Relaxed crystal structures

CuSi2N3 (Imm2), relaxed in r2SCAN:
{"group": "Imm2", "cell": {"a": 2.938, "b": 9.099, "c": 4.365}, "sites": [["Cu", "2a", 0, 0, 0], ["Si", "4d", 0, 0.3353, -0.0076], ["N", "4d", 0, 0.1934, 0.2725], ["N", "2b", 0, 0.5, 0.1657]]}

CuSi2BN4 (I-42m), relaxed in r2SCAN:
{"group": "I-42m", "cell": {"a": 4.184, "c": 7.752}, "sites": [["Cu", "2a", 0, 0, 0], ["B", "2b", 0, 0, 0.5], ["Si", "4d", 0, 0.5, 0.25], ["N", "8i", 0.2923, 0.2923, 0.1278]]}

CuAlSi2P4 (I-4), no spin, relaxed in r2SCAN:
{"group": "I-4", "cell": {"a": 5.319, "c": 10.442}, "sites": [["Cu", "2a", 0, 0, 0], ["Al", "2c", 0, 0.5, 0.25], ["Si", "2b", 0, 0, 0.5], ["Si", "2d", 0, 0.5, 0.75], ["P", "8g", 0.2599, 0.2424, 0.1206]]}
